Relaxed structures from a DFT study of these cases:
- Al on Ga's site with added H near the interface of amorphous HfO2 on amorphous InGaZnO4
- Al on Ga's site near the interface of amorphous HfO2 on amorphous InGaZnO4

They can include metastable forms and reference structures, such as a clean host or a free molecule. Learned potentials proposed many of the starting structures, and made any amorphous part.

A periodic cell (AlGa19HHf40In20O160Zn20, charge -1), relaxed in r2SCAN:
261
Lattice="11 0 0 0 11 0 0 0 26.3517" pbc="T T T"
O 7.905 1.081 0.06
O 6.05 8.39 0.138
In 1.732 9.305 0.245
O 4.384 5.676 0.415
O 5.205 0.086 0.462
Ga 0.828 4.322 0.698
O 3.439 8.247 0.678
O 10.329 5.551 0.82
In 9.6 2.083 0.936
Zn 5.259 2.034 1.04
O 0.231 7.907 1.167
O 7.622 9.808 1.546
Zn 6.938 7.45 1.617
O 7.15 5.401 1.707
In 4.867 9.573 1.829
In 1.899 1.014 1.934
O 0.709 2.782 1.929
In 9.685 9.513 1.908
O 0.775 10.238 1.892
O 1.807 5.333 1.984
Zn 7.295 0.632 2.115
O 3.655 2.148 2.217
Ga 8.981 5.481 2.169
In 3.66 6.546 2.172
O 8.748 7.423 2.315
O 6.626 2.434 2.388
O 9.219 3.632 2.599
Ga 0.687 6.766 2.552
O 9.304 0.787 2.659
O 5.31 7.748 2.825
O 3.237 10.452 2.845
Zn 2.989 3.787 2.9
Zn 6.257 4.22 3.101
O 2.069 7.752 3.228
O 5.839 10.876 3.401
O 4.49 4.905 3.495
O 10.429 5.9 3.621
Ga 1.697 9.586 3.594
In 0.068 3.805 3.735
Zn 4.26 0.98 3.774
Zn 8.223 2.469 3.949
O 10.311 9.202 3.957
O 1.238 0.607 4.105
O 1.934 3.922 4.54
In 9.052 7.512 4.546
In 10.214 0.296 4.607
O 7.482 5.899 4.57
In 5.744 7.228 4.796
Ga 6.826 10.393 4.845
O 7.286 8.666 4.927
O 6.835 3.289 5.025
O 8.202 0.638 5.233
O 10.149 2.624 5.152
O 3.766 6.616 5.325
O 2.136 9.437 5.424
O 3.763 1.798 5.452
In 3.49 4.57 5.697
In 2.031 0.615 6.105
Ga 7.026 4.826 6.075
Zn 5.466 2.308 6.192
Ga 2.954 7.988 6.198
O 5.982 0.097 6.329
H 6.287 6.502 6.49
O 9.829 7.41 6.506
O 10.977 10.71 6.507
O 4.672 8.591 6.727
Zn 0.254 8.771 6.816
Ga 10.62 3.085 6.889
O 5.312 4.336 6.886
Ga 7.785 0.896 7.09
O 10.934 4.813 7.422
O 8.277 4.948 7.446
O 1.705 7.491 7.422
O 0.991 1.955 7.542
Ga 4.832 10.245 7.485
Al 9.672 6.066 7.617
O 9.242 2.151 7.746
O 2.855 4.366 7.712
O 6.585 2.118 7.785
Zn 5.541 7.195 7.775
O 3.096 10.784 7.773
O 8.538 10.556 8.096
Zn 1.565 5.729 8.228
In 10.469 0.454 8.472
Ga 4.59 4.419 8.74
Zn 2.148 2.819 8.839
O 7.187 7.337 8.766
O 0.539 9.55 8.846
In 7.887 3.4 8.934
O 4.489 6.305 9.12
O 5.746 10.393 9.053
O 10.166 6.689 9.284
In 7.561 9.244 9.337
Ga 2.333 9.971 9.295
O 4.084 2.689 9.38
Zn 5.565 1.359 9.462
O 6.238 4.464 9.926
O 3.665 8.841 9.915
O 2.102 5.649 10.144
Ga 10.854 8.341 10.082
O 2.127 0.326 10.444
O 10.091 0.952 10.446
O 7.212 1.932 10.354
In 6.321 6.554 10.537
Ga 3.152 7.117 10.484
O 9.076 3.949 10.587
O 1.423 2.859 10.672
O 9.254 9.05 10.672
Ga 9.611 5.696 10.773
O 1.366 8.066 11.089
O 6.45 8.787 11.143
Ga 4.87 9.844 11.085
O 4.992 0.673 11.29
In 8.343 0.622 11.434
In 3.297 1.864 11.381
Ga 1.673 4.459 11.537
Zn 0.614 0.514 11.59
O 8.165 6.421 11.636
Zn 6.737 3.304 11.696
O 4.543 6.717 11.802
O 10.957 5.221 11.927
O 3.438 3.932 12.067
In 9.852 3.233 12.459
In 8.579 8.44 12.606
O 0.163 9.936 12.649
Ga 4.429 5.203 12.826
O 4.164 9.38 12.758
O 7.94 2.166 12.941
Ga 1.024 8.341 12.964
O 6.156 4.506 13.105
O 8.041 10.496 13.104
O 10.797 1.563 13.182
O 2.664 1.073 13.268
O 1.993 6.711 13.438
O 10.373 7.463 13.382
Zn 5.507 8.264 13.438
O 1.167 3.91 13.542
Zn 7.735 5.771 13.669
O 7.184 7.605 13.856
O 9.373 4.603 13.997
Zn 10.252 10.75 14.038
Hf 0.226 5.716 14.111
Zn 3.261 10.374 14.098
Hf 1.463 2.141 14.427
Hf 7.433 0.991 14.663
O 4.243 5.533 14.659
O 1.842 8.876 14.735
O 5.674 2.275 15.085
Hf 2.982 7.152 15.239
O 4.709 8.219 15.305
Hf 5.639 4.257 15.383
O 0.687 0.342 15.529
O 8.972 10.91 15.467
O 7.321 5.203 15.649
O 8.463 2.379 15.746
O 6.087 10.848 15.742
O 2.906 2.647 15.829
O 1.658 5.656 15.824
O 0.127 2.825 15.916
O 10.207 6.034 15.906
O 3.353 10.755 16.022
Hf 9.177 4.298 16.178
Hf 4.524 1.277 16.518
Hf 10.041 1.202 16.608
Hf 1.319 9.748 16.698
Hf 5.829 9.046 16.754
O 7.517 8.078 16.92
O 2.403 7.864 17.126
O 10.806 8.282 17.127
O 5.365 4.295 17.324
Hf 1.763 3.37 17.449
Hf 0.599 6.426 17.428
O 10.876 4.351 17.648
O 10.478 10.62 17.846
O 8.294 4.645 17.948
O 5.083 7.417 17.902
O 5.848 1.482 18.044
Hf 6.737 6.123 18.144
Hf 9.042 8.78 18.131
O 9.318 2.002 18.32
O 3.463 2.293 18.26
O 2.272 10.278 18.334
O 2.106 5.157 18.545
O 5.104 9.929 18.519
O 1.019 1.972 18.606
O 7.958 10.421 18.585
Hf 3.541 8.511 19.001
Hf 5.213 3.228 19.144
O 8.107 7.206 19.191
Hf 9.817 3.807 19.298
O 10.584 6.141 19.309
Hf 6.303 0.258 19.75
Hf 9.651 0.442 19.655
Hf 2.543 0.855 19.67
O 5.826 5.31 19.689
O 1.661 7.787 19.685
O 9.972 8.918 19.981
O 6.835 2.522 20.172
O 4.547 1.277 20.371
Hf 1.38 5.777 20.361
O 8.615 4.803 20.522
O 0.501 0.177 20.605
O 4.259 7.607 20.65
O 2.981 9.937 20.615
O 0.422 4.043 20.711
O 9.679 2.23 20.767
O 4.156 3.834 20.779
O 8.098 0.183 20.948
Hf 9.253 6.714 20.897
Hf 0.787 9.13 21.039
O 2.257 2.002 21.381
O 5.976 9.925 21.446
Hf 4.674 5.726 21.578
Hf 7.553 3.547 21.743
O 0.157 7.024 21.748
Hf 0.367 2.258 21.883
O 7.904 7.836 21.87
O 2.547 5.936 21.976
Hf 4.122 2.334 22.31
O 6.508 5.206 22.277
Hf 4.173 9.23 22.252
Hf 7.886 9.783 22.412
O 2.071 8.691 22.608
O 10.069 9.545 22.575
O 4.027 0.231 22.844
O 8.946 5.619 22.845
O 6.164 2.434 22.878
O 5.073 7.388 23.083
O 8.743 2.867 23.248
O 4.142 4.287 23.197
Hf 1.528 6.955 23.445
O 0.59 0.813 23.451
O 0.422 3.406 23.522
Hf 7.252 6.721 23.565
O 8.52 0.105 24.032
O 7.229 8.768 24.132
O 3.253 2.127 24.298
Hf 9.668 4.433 24.353
Hf 10.398 10.399 24.384
O 3.972 9.273 24.513
O 6.129 0.316 24.569
Hf 7.327 2.002 24.574
O 0.098 6.018 24.595
O 2.951 6.338 24.7
Hf 4.134 0.249 24.878
O 5.895 5.849 24.882
O 0.616 8.619 24.903
Hf 1.191 2.046 25
Hf 3.966 4.328 25.159
O 8.502 6.397 25.231
Hf 4.586 7.417 25.303
O 8.154 3.677 25.532
O 5.526 3.056 25.744
Hf 7.268 10.033 25.813
O 10.828 0.753 25.938
O 10.693 3.292 25.902
Hf 10.165 7.267 25.88
O 9.305 9.243 25.935
O 2.217 3.696 25.99
O 2.397 0.374 26.127
Zn 6.734 4.778 26.293

A periodic cell (AlGa19HHf40In20O160Zn20, charge +1), relaxed in r2SCAN:
261
Lattice="11 0 0 0 11 0 0 0 26.3517" pbc="T T T"
O 7.843 1.065 0.063
O 6.025 8.425 0.111
In 1.689 9.344 0.244
O 4.367 5.724 0.425
O 5.159 0.126 0.465
Ga 0.868 4.359 0.716
O 3.411 8.3 0.661
In 9.514 2.188 0.853
O 10.378 5.63 0.901
Zn 5.222 2.058 0.983
O 0.151 8.013 1.149
O 7.609 9.792 1.539
O 7.171 5.449 1.647
Zn 6.945 7.503 1.577
In 4.854 9.591 1.804
In 1.89 1.077 1.901
In 9.673 9.585 1.903
O 0.749 10.309 1.918
O 0.749 2.872 1.999
O 1.815 5.394 2.007
Zn 7.26 0.636 2.054
In 3.597 6.633 2.148
O 3.654 2.199 2.201
Ga 8.975 5.521 2.212
O 8.742 7.469 2.327
O 6.576 2.466 2.389
Ga 0.618 6.807 2.481
O 9.267 0.858 2.576
O 9.197 3.675 2.643
O 5.31 7.758 2.781
Zn 2.936 3.816 2.902
Zn 6.157 4.287 2.865
O 3.248 10.487 2.86
O 1.97 7.862 3.128
O 5.862 10.885 3.376
O 4.492 4.953 3.474
Ga 1.708 9.664 3.57
Zn 4.283 1.01 3.708
O 10.43 5.963 3.65
In 0.087 3.904 3.781
Zn 8.033 2.556 3.854
O 1.254 0.632 4.11
O 10.151 9.355 4.07
In 10.169 0.567 4.501
O 7.573 5.931 4.506
In 8.964 7.551 4.509
O 1.976 3.975 4.605
In 5.652 7.119 4.728
Ga 6.817 10.361 4.83
O 6.731 3.287 5.117
O 3.523 6.766 5.051
O 7.151 8.603 5.055
O 8.128 0.7 5.191
O 10.184 2.719 5.203
O 3.742 1.817 5.38
O 1.892 9.369 5.484
In 3.65 4.731 5.568
Ga 7.254 4.831 5.975
In 2.009 0.763 6.112
Zn 5.421 2.152 6.13
Zn 10.981 9.134 6.08
Ga 2.734 7.9 6.209
O 5.92 0.051 6.299
O 5.586 5.638 6.308
O 10.913 0.001 6.441
O 9.978 7.549 6.383
O 4.459 8.444 6.843
Ga 10.615 3.098 6.963
Ga 7.755 0.972 7.054
O 0.14 4.783 7.437
O 1.573 7.038 7.401
Ga 4.813 10.139 7.449
O 8.205 5 7.509
Al 10.815 6.523 7.503
O 3.482 4.341 7.626
O 1.023 2.018 7.655
O 6.47 2.176 7.744
O 9.195 2.166 7.747
Zn 5.311 6.939 7.714
O 3.122 10.84 7.709
O 8.494 10.552 7.986
H 7.725 6.551 8.143
Zn 1.904 5.216 8.248
In 10.408 0.41 8.456
O 7.127 7.24 8.557
O 0.633 9.604 8.825
In 7.842 3.478 8.907
O 5.758 10.353 8.998
Zn 2.063 2.225 9.235
O 10.402 6.791 9.243
In 7.585 9.201 9.225
Ga 2.393 10.036 9.247
O 4.542 6.386 9.34
Zn 5.565 1.338 9.448
Ga 4.324 4.445 9.358
O 3.985 2.613 9.641
O 3.635 8.872 9.948
O 6.139 4.451 10.084
Ga 10.953 8.429 10.081
O 2.452 5.329 10.17
O 7.23 1.961 10.28
O 2.219 0.453 10.352
O 10.119 0.933 10.418
O 9.154 3.96 10.498
Ga 9.754 5.691 10.629
In 6.339 6.541 10.644
Ga 3.149 7.119 10.583
O 9.276 9.069 10.553
O 1.344 2.723 10.989
O 6.478 8.684 10.972
O 1.422 7.906 11.093
Ga 4.926 9.783 11.064
O 5.139 0.6 11.305
In 8.342 0.632 11.377
O 8.292 6.455 11.447
Zn 0.676 0.612 11.581
In 3.47 1.776 11.632
Zn 6.764 3.278 11.732
Ga 1.733 4.36 11.698
O 0.044 5.232 11.873
O 4.534 6.719 11.917
O 3.527 3.858 12.194
In 9.911 3.23 12.38
In 8.637 8.406 12.51
O 0.252 9.918 12.529
O 4.247 9.38 12.753
O 7.951 2.142 12.89
Ga 4.471 5.195 12.92
Ga 1.073 8.316 12.975
O 8.063 10.444 13.005
O 6.21 4.518 13.134
O 10.775 1.542 13.192
O 2.658 0.969 13.349
O 10.405 7.474 13.37
O 2.028 6.667 13.45
Zn 5.516 8.216 13.49
O 1.172 3.893 13.59
Zn 7.803 5.731 13.71
O 7.215 7.532 13.697
Zn 10.272 10.698 13.942
O 9.408 4.571 13.952
Hf 0.227 5.708 14.119
Zn 3.317 10.275 14.16
Hf 1.427 2.088 14.469
Hf 7.423 0.952 14.619
O 4.275 5.494 14.741
O 1.864 8.843 14.723
O 5.653 2.241 15.053
Hf 2.995 7.112 15.272
O 4.722 8.201 15.306
Hf 5.693 4.215 15.408
O 8.97 10.867 15.374
O 0.667 0.295 15.506
O 8.42 2.341 15.72
O 7.364 5.185 15.661
O 6.091 10.817 15.712
O 2.874 2.597 15.839
O 1.646 5.639 15.825
O 0.089 2.777 15.924
O 10.195 5.997 15.894
O 3.362 10.703 16.061
Hf 9.198 4.246 16.195
Hf 4.518 1.252 16.515
Hf 9.997 1.143 16.569
Hf 1.307 9.722 16.711
Hf 5.833 9.037 16.777
O 7.515 8.057 16.901
O 2.399 7.847 17.128
O 10.8 8.251 17.117
O 5.394 4.27 17.335
Hf 0.59 6.401 17.438
Hf 1.762 3.346 17.472
O 10.881 4.33 17.645
O 10.474 10.594 17.82
O 5.085 7.396 17.901
O 5.842 1.459 18.028
O 8.309 4.611 17.955
Hf 6.739 6.097 18.149
Hf 9.035 8.754 18.124
O 9.33 1.983 18.29
O 3.464 2.274 18.255
O 2.242 10.26 18.346
O 2.106 5.139 18.548
O 5.097 9.912 18.527
O 7.953 10.401 18.552
O 1.022 1.974 18.651
Hf 3.539 8.492 19.007
Hf 5.206 3.205 19.147
O 8.108 7.184 19.182
Hf 9.82 3.787 19.303
O 10.582 6.119 19.311
Hf 9.656 0.426 19.635
Hf 6.3 0.246 19.741
Hf 2.547 0.84 19.673
O 5.838 5.283 19.698
O 1.659 7.768 19.68
O 9.97 8.911 19.971
O 6.834 2.498 20.154
O 4.548 1.272 20.366
Hf 1.379 5.762 20.367
O 8.63 4.79 20.544
O 0.496 0.166 20.607
O 2.982 9.921 20.61
O 0.421 4.029 20.721
O 4.258 7.591 20.65
O 9.678 2.207 20.756
O 4.15 3.829 20.781
O 8.098 0.167 20.917
Hf 9.252 6.712 20.9
Hf 0.788 9.119 21.027
O 2.257 1.991 21.377
O 5.969 9.928 21.442
Hf 4.665 5.718 21.581
Hf 7.517 3.546 21.72
O 0.156 7.025 21.744
O 7.884 7.836 21.848
Hf 0.368 2.236 21.864
O 2.541 5.933 21.983
Hf 4.167 9.231 22.247
Hf 4.109 2.333 22.311
O 6.505 5.21 22.282
Hf 7.881 9.783 22.39
O 2.063 8.691 22.603
O 10.05 9.554 22.573
O 4.012 0.232 22.835
O 6.145 2.421 22.868
O 8.956 5.671 22.867
O 5.072 7.395 23.087
O 8.693 2.914 23.244
O 4.139 4.289 23.203
Hf 1.519 6.963 23.441
O 0.597 0.821 23.453
O 0.392 3.403 23.514
Hf 7.242 6.733 23.55
O 8.498 0.136 24.014
O 7.242 8.768 24.119
O 3.244 2.125 24.299
Hf 9.687 4.43 24.327
Hf 10.383 10.426 24.365
O 3.945 9.276 24.502
O 6.103 0.307 24.561
Hf 7.296 1.993 24.558
O 0.085 6.034 24.608
O 2.941 6.342 24.698
Hf 4.107 0.247 24.864
O 5.879 5.852 24.874
O 0.594 8.643 24.895
Hf 1.188 2.077 24.997
Hf 3.989 4.358 25.166
O 8.471 6.361 25.271
Hf 4.565 7.431 25.291
O 8.248 3.595 25.612
O 5.566 3.085 25.718
Hf 7.263 10.032 25.787
O 10.781 0.823 25.924
O 10.744 3.371 25.922
Hf 10.134 7.292 25.864
O 9.282 9.27 25.906
O 2.256 3.697 26.021
O 2.362 0.396 26.132
Zn 6.855 4.83 26.202

A periodic cell (AlGa19HHf40In20O160Zn20, charge +1), relaxed in r2SCAN:
261
Lattice="11 0 0 0 11 0 0 0 26.3517" pbc="T T T"
O 7.872 1.047 0.065
O 6.051 8.403 0.108
In 1.742 9.32 0.224
O 4.394 5.711 0.445
O 5.203 0.085 0.467
Ga 0.904 4.345 0.719
O 3.445 8.266 0.689
In 9.536 2.163 0.862
O 10.422 5.605 0.89
Zn 5.263 2.02 0.99
O 0.215 7.986 1.13
Zn 6.957 7.437 1.537
O 7.642 9.777 1.542
O 7.178 5.383 1.675
In 4.875 9.558 1.815
In 9.719 9.607 1.823
In 1.915 1.058 1.886
O 0.779 10.301 1.874
O 0.806 2.865 2.002
O 1.855 5.382 2.007
Zn 7.288 0.593 2.076
O 3.689 2.165 2.196
Ga 9.003 5.482 2.161
In 3.654 6.599 2.211
O 8.774 7.417 2.216
O 6.626 2.401 2.4
Ga 0.667 6.791 2.474
O 9.286 0.862 2.632
O 9.249 3.664 2.627
O 5.389 7.737 2.794
O 3.246 10.472 2.827
Zn 2.942 3.769 2.905
Zn 6.181 4.195 2.891
O 1.998 7.841 3.157
O 5.871 10.831 3.41
O 4.514 4.864 3.481
Ga 1.688 9.645 3.559
Zn 4.286 0.962 3.7
O 10.462 5.969 3.656
In 0.107 3.864 3.783
Zn 8.164 2.467 3.855
O 10.255 9.282 3.931
O 1.232 0.633 4.101
In 9.078 7.586 4.365
In 10.198 0.381 4.576
O 1.985 3.997 4.605
O 7.668 5.989 4.553
In 5.795 7.176 4.765
O 3.69 6.804 4.937
Ga 6.856 10.366 4.856
O 6.814 3.276 5.068
O 7.323 8.635 5.079
O 8.18 0.673 5.231
O 10.175 2.66 5.184
O 3.765 1.776 5.376
O 2.094 9.474 5.426
In 3.659 4.787 5.552
Ga 7.274 4.82 5.926
In 2.04 0.69 6.076
Zn 5.453 2.172 6.067
Ga 2.99 8.007 6.074
O 5.969 0.089 6.322
O 5.646 5.606 6.344
O 10.956 10.757 6.498
O 9.692 7.505 6.637
O 4.719 8.479 6.719
Zn 0.487 8.9 6.793
Ga 10.61 3.083 6.925
H 8.932 8.049 6.916
Ga 7.731 0.973 7.084
O 1.711 7.409 7.257
O 0.005 4.836 7.38
O 8.333 4.946 7.448
Ga 4.851 10.158 7.464
O 0.985 1.971 7.585
O 3.255 4.524 7.575
O 6.464 2.241 7.717
Al 9.728 6.014 7.712
Zn 5.556 6.992 7.731
O 3.116 10.755 7.704
O 9.181 2.183 7.766
O 8.466 10.55 8.019
Zn 1.717 5.623 8.075
In 10.384 0.413 8.443
O 7.21 7.343 8.658
O 0.58 9.53 8.834
In 7.773 3.462 8.947
O 5.719 10.443 9.034
Zn 1.993 2.317 9.162
O 4.494 6.468 9.249
Ga 4.184 4.557 9.257
O 10.196 6.668 9.31
In 7.513 9.26 9.321
Ga 2.357 10.038 9.264
Zn 5.464 1.408 9.453
O 3.907 2.702 9.547
O 6.083 4.501 9.993
O 3.605 8.925 9.999
O 2.362 5.427 10.076
Ga 10.868 8.341 10.088
O 2.096 0.507 10.274
O 7.138 1.969 10.306
O 10.066 0.921 10.404
In 6.309 6.618 10.546
Ga 3.13 7.155 10.546
O 9.014 3.977 10.592
O 9.248 9.03 10.617
Ga 9.594 5.708 10.809
O 1.304 2.8 10.933
O 1.362 7.903 11.072
O 6.431 8.785 11.098
Ga 4.866 9.854 11.13
O 4.995 0.68 11.301
In 8.304 0.684 11.4
Zn 0.618 0.613 11.575
In 3.344 1.874 11.576
Ga 1.674 4.45 11.629
O 8.147 6.46 11.622
Zn 6.739 3.351 11.724
O 10.982 5.26 11.909
O 4.516 6.755 11.864
O 3.457 3.955 12.129
In 9.867 3.25 12.469
In 8.575 8.463 12.587
O 0.243 9.942 12.557
O 4.186 9.411 12.799
O 7.921 2.19 12.905
Ga 4.436 5.25 12.893
Ga 1.038 8.329 12.973
O 8.003 10.506 13.027
O 6.159 4.545 13.139
O 10.756 1.55 13.187
O 2.603 1.019 13.313
O 1.995 6.697 13.442
O 10.368 7.496 13.382
Zn 5.502 8.28 13.506
O 1.126 3.915 13.58
Zn 7.732 5.798 13.73
O 7.194 7.632 13.852
O 9.365 4.621 13.987
Zn 10.291 10.716 13.984
Hf 0.204 5.735 14.145
Zn 3.249 10.338 14.165
Hf 1.411 2.131 14.477
Hf 7.402 0.972 14.634
O 4.24 5.53 14.72
O 1.827 8.865 14.739
O 5.635 2.264 15.064
Hf 2.973 7.15 15.271
O 4.695 8.227 15.333
Hf 5.646 4.242 15.406
O 8.958 10.883 15.383
O 0.656 0.324 15.516
O 8.409 2.358 15.73
O 7.324 5.2 15.679
O 6.076 10.836 15.731
O 2.862 2.632 15.841
O 1.629 5.668 15.825
O 0.062 2.799 15.925
O 10.178 6.019 15.924
O 3.328 10.749 16.062
Hf 9.173 4.268 16.204
Hf 4.515 1.27 16.528
Hf 9.982 1.162 16.579
Hf 1.294 9.743 16.726
Hf 5.835 9.042 16.785
O 7.511 8.047 16.931
O 2.39 7.862 17.138
O 10.795 8.264 17.135
O 5.36 4.275 17.337
Hf 1.758 3.357 17.488
Hf 0.589 6.416 17.453
O 10.878 4.34 17.654
O 10.475 10.609 17.825
O 5.082 7.407 17.914
O 5.845 1.47 18.038
O 8.297 4.619 17.969
Hf 9.033 8.755 18.143
Hf 6.742 6.112 18.152
O 9.322 1.989 18.305
O 3.461 2.277 18.263
O 2.244 10.265 18.358
O 5.095 9.924 18.527
O 2.108 5.146 18.554
O 7.953 10.406 18.559
O 1.018 1.983 18.663
Hf 3.54 8.498 19.014
Hf 5.209 3.214 19.152
O 8.113 7.185 19.203
Hf 9.824 3.789 19.311
O 10.585 6.125 19.325
Hf 9.663 0.429 19.646
Hf 6.305 0.252 19.748
Hf 2.552 0.843 19.684
O 5.837 5.29 19.701
O 1.662 7.77 19.689
O 9.976 8.926 19.98
O 6.836 2.501 20.164
O 4.552 1.272 20.374
Hf 1.386 5.765 20.378
O 0.505 0.172 20.617
O 8.636 4.787 20.555
O 2.989 9.923 20.619
O 0.426 4.032 20.728
O 4.263 7.596 20.661
O 9.683 2.209 20.766
O 4.157 3.83 20.789
O 8.105 0.17 20.926
Hf 9.259 6.703 20.916
Hf 0.794 9.122 21.039
O 2.267 1.994 21.389
O 5.98 9.923 21.447
Hf 4.679 5.718 21.585
Hf 7.529 3.539 21.731
O 0.166 7.022 21.756
Hf 0.376 2.239 21.871
O 7.894 7.829 21.861
O 2.554 5.93 21.99
Hf 4.123 2.331 22.316
O 6.518 5.205 22.287
Hf 4.177 9.22 22.252
Hf 7.89 9.778 22.394
O 2.077 8.686 22.608
O 10.068 9.548 22.573
O 4.026 0.22 22.841
O 6.161 2.414 22.879
O 8.967 5.662 22.882
O 5.087 7.389 23.1
O 4.157 4.285 23.21
O 8.713 2.907 23.253
Hf 1.533 6.957 23.45
O 0.611 0.815 23.456
O 0.409 3.398 23.523
Hf 7.255 6.723 23.567
O 8.519 0.129 24.013
O 7.27 8.76 24.127
O 3.267 2.119 24.3
Hf 9.703 4.421 24.344
Hf 10.402 10.417 24.364
O 3.948 9.263 24.524
O 6.125 0.296 24.559
Hf 7.323 1.978 24.562
O 0.097 6.026 24.61
O 2.952 6.329 24.711
Hf 4.129 0.239 24.863
O 5.893 5.833 24.885
O 0.612 8.632 24.89
Hf 1.208 2.065 25
Hf 4.011 4.345 25.173
O 8.486 6.345 25.291
Hf 4.575 7.412 25.311
O 8.266 3.581 25.625
O 5.585 3.064 25.731
Hf 7.27 10.023 25.794
O 10.801 0.807 25.931
O 10.766 3.35 25.932
Hf 10.155 7.279 25.874
O 9.308 9.265 25.912
O 2.28 3.682 26.018
O 2.388 0.387 26.119
Zn 6.849 4.792 26.218
